Relaxed surfaces of MgLaYO4 (I4mm)

Miller indices refer to the conventional cell with roughly a = 3.9 Å, c = 11.8 Å. A slab's termination, or an adsorbate's site, needn't be the most stable one. Unless it was free, the lattice is the bulk crystal's, which may come from another functional.

A (103) slab (8 La, 8 Mg, 32 O and 8 Y atoms), relaxed in r2SCAN with the first 24 atoms held:
56
Lattice="7.9727 0 0 -1.9932 8.4511 0 0 0 26.9081" pbc="T T F"
Y 0 8.165 11.856
Y 3.986 8.165 11.856
O 0 5.537 12.046
O 3.986 5.537 12.046
Mg 1.993 5.612 12.121
Mg 5.98 5.612 12.121
La 0 2.842 12.167
La 3.986 2.842 12.167
O 0 0.494 12.638
O 3.986 0.494 12.638
O 1.993 4.127 13.454
O 5.98 4.127 13.454
O 0 7.535 14.046
O 3.986 7.535 14.046
Y 0 5.344 14.673
Y 3.986 5.344 14.673
O 0 2.716 14.863
O 3.986 2.716 14.863
Mg 1.993 2.791 14.938
Mg 5.98 2.791 14.938
La 0 0.021 14.985
La 3.986 0.021 14.985
O 1.993 6.125 15.455
O 5.98 6.125 15.455
O 0.001 1.615 8.199
O 1.981 4.76 8.542
O 5.993 4.762 8.517
Y 1.766 2.539 9.099
Y 6.207 2.542 9.094
Mg 5.953 8.373 9.103
O 0.089 8.398 9.207
O 3.906 8.392 9.207
La 3.99 5.483 9.305
La -0.001 5.718 9.343
Mg 2.007 8.374 9.407
O 3.988 2.996 9.618
O -0.003 3.528 10.019
O 5.984 6.977 10.607
O 1.987 6.959 10.724
O 1.979 1.935 11.286
O 5.994 1.933 11.283
O 5.979 1.138 15.975
O 1.994 1.357 16.32
O 0.004 4.664 16.79
O 3.989 4.843 16.959
Y 0.157 2.53 17.331
Y 3.823 2.633 17.364
La 6.121 5.538 17.77
La 1.851 5.677 17.804
Mg 5.96 0.77 17.897
Mg 1.978 0.113 18.037
O -0.081 0.361 17.975
O 4.032 0.383 17.981
O 5.981 2.914 18.088
O 1.964 3.337 18.304
O -0.046 6.718 18.558

A (110) slab (4 La, 4 Mg, 16 O and 4 Y atoms), relaxed in r2SCAN with the first 10 atoms held:
28
Lattice="5.6376 0 0 -2.8188 5.9721 0 0 0 26.9151" pbc="T T F"
Y 0 1.59 12.048
La 2.819 4.021 12.048
Mg 0 5.946 12.048
O 1.409 2.695 13.458
O 4.228 2.695 13.458
O -1.409 5.839 13.458
O 1.409 5.839 13.458
Y 2.819 1.59 14.867
La 0 4.021 14.867
Mg 2.819 5.946 14.867
O 4.779 1.672 8.297
O -1.031 5.721 8.263
La -0.141 3.74 9.03
Mg 0.129 0.219 9.187
Y 2.918 1.306 9.361
O 1.488 2.74 10.38
O 1.298 5.792 10.484
O 4.277 2.787 10.731
O 1.253 0.043 10.857
O 4.072 0.043 16.058
O 1.458 2.787 16.184
O -1.521 5.792 16.431
O 4.307 2.74 16.536
Y 0.1 1.306 17.554
Mg 2.947 0.219 17.728
La 2.678 3.74 17.885
O 1.961 1.672 18.618
O 1.788 5.721 18.652

A (103) slab (4 La, 4 Mg, 16 O and 4 Y atoms), relaxed in r2SCAN with the first 12 atoms held:
28
Lattice="3.9864 0 0 -1.9932 8.4511 0 0 0 26.316" pbc="T T F"
Y 0 5.344 11.264
O 0 2.716 11.453
Mg 1.993 2.791 11.529
La 0 0.021 11.575
O 1.993 6.125 12.046
O 1.993 1.306 12.862
O 0 4.714 13.454
Y 0 2.524 14.081
O 1.993 8.347 14.27
Mg 0 8.422 14.346
La 1.993 5.652 14.392
O 1.993 3.304 14.863
O 1.993 1.891 7.923
O 0 5.81 8.24
Mg 1.993 5.449 8.498
Y 0 8.131 8.514
La 0 2.688 8.756
O 0 0.316 9.054
O 1.993 4.118 9.902
O 0 7.556 10.58
O 0 6.798 15.425
O 0 1.803 16.099
Y 1.993 8.193 16.835
O 1.993 5.967 17.13
Mg 0 5.732 17.25
La 1.993 2.812 17.28
O 1.993 0.317 17.615
O 0 3.905 17.865

A (101) slab (4 La, 4 Mg, 16 O and 4 Y atoms), relaxed in r2SCAN with the first 10 atoms held:
28
Lattice="3.9864 0 0 -1.9932 6.296 0 0 0 29.9038" pbc="T T F"
O 1.993 4.277 12.597
Y 0 5.911 13.142
O 0 0.663 13.492
O 0 3.646 14.487
Mg 1.993 3.747 14.521
O 1.993 0.032 15.383
La 0 1.29 15.802
O 1.993 3.015 16.378
Y 0 4.649 16.924
O 1.993 5.697 17.273
O 1.993 2.611 7.895
La 0 3.767 8.298
O 1.993 5.609 8.813
Y 1.993 0.917 9.328
O 0 1.999 9.737
O 0 4.796 10.66
Mg 1.993 5 10.702
O 1.993 1.243 11.571
La 0 2.556 12.008
Mg 1.993 2.307 18.208
O 0 2.421 18.255
O 0 5.092 19.152
La 1.993 6.212 19.757
O 1.993 1.513 20.011
Y 0 3.294 20.388
O 1.993 4.036 21.084
Mg 1.993 1.973 21.984
O 0 1.769 22.05

A (105) slab (6 La, 6 Mg, 24 O and 6 Y atoms), relaxed in r2SCAN with the first 16 atoms held:
42
Lattice="3.9864 0 0 -1.9932 11.6183 0 0 0 27.3994" pbc="T T F"
La 0 2.067 11.383
O 0 4.711 11.918
Mg 1.993 4.766 12.009
O 0 9.584 12.295
Y 0 7.307 12.372
O 1.993 3.002 12.943
O 1.993 7.874 13.319
La 1.993 10.266 13.432
O 0 1.292 13.967
Mg 1.993 1.347 14.058
O 0 6.165 14.344
Y 0 3.887 14.421
O 0 11.201 14.992
O 1.993 4.455 15.368
La 1.993 6.846 15.481
O 1.993 9.491 16.016
O 1.993 0.487 7.482
Mg 1.993 11.428 7.706
Y 1.993 2.548 8.411
O 1.993 4.847 8.352
O 0 2.992 9.119
O 1.993 10.114 9.079
La 0 5.517 9.365
Mg 1.993 8.214 9.748
O 0 8.036 9.823
O 1.993 1.39 10.273
Y 0 10.684 10.333
O 1.993 6.442 10.92
O 1.993 11.374 11.436
Mg 0 9.508 15.977
O 0 2.647 16.283
Y 0 0.541 16.41
O 0 7.769 16.933
O 1.993 0.999 17.563
La 1.993 3.537 17.569
Y 1.993 8.687 18.285
Mg 0 6.223 18.449
O 1.993 6.546 18.481
O 1.993 11.027 18.546
O 0 4.298 18.554
O 0 9.231 19.325
La 0 11.439 19.463
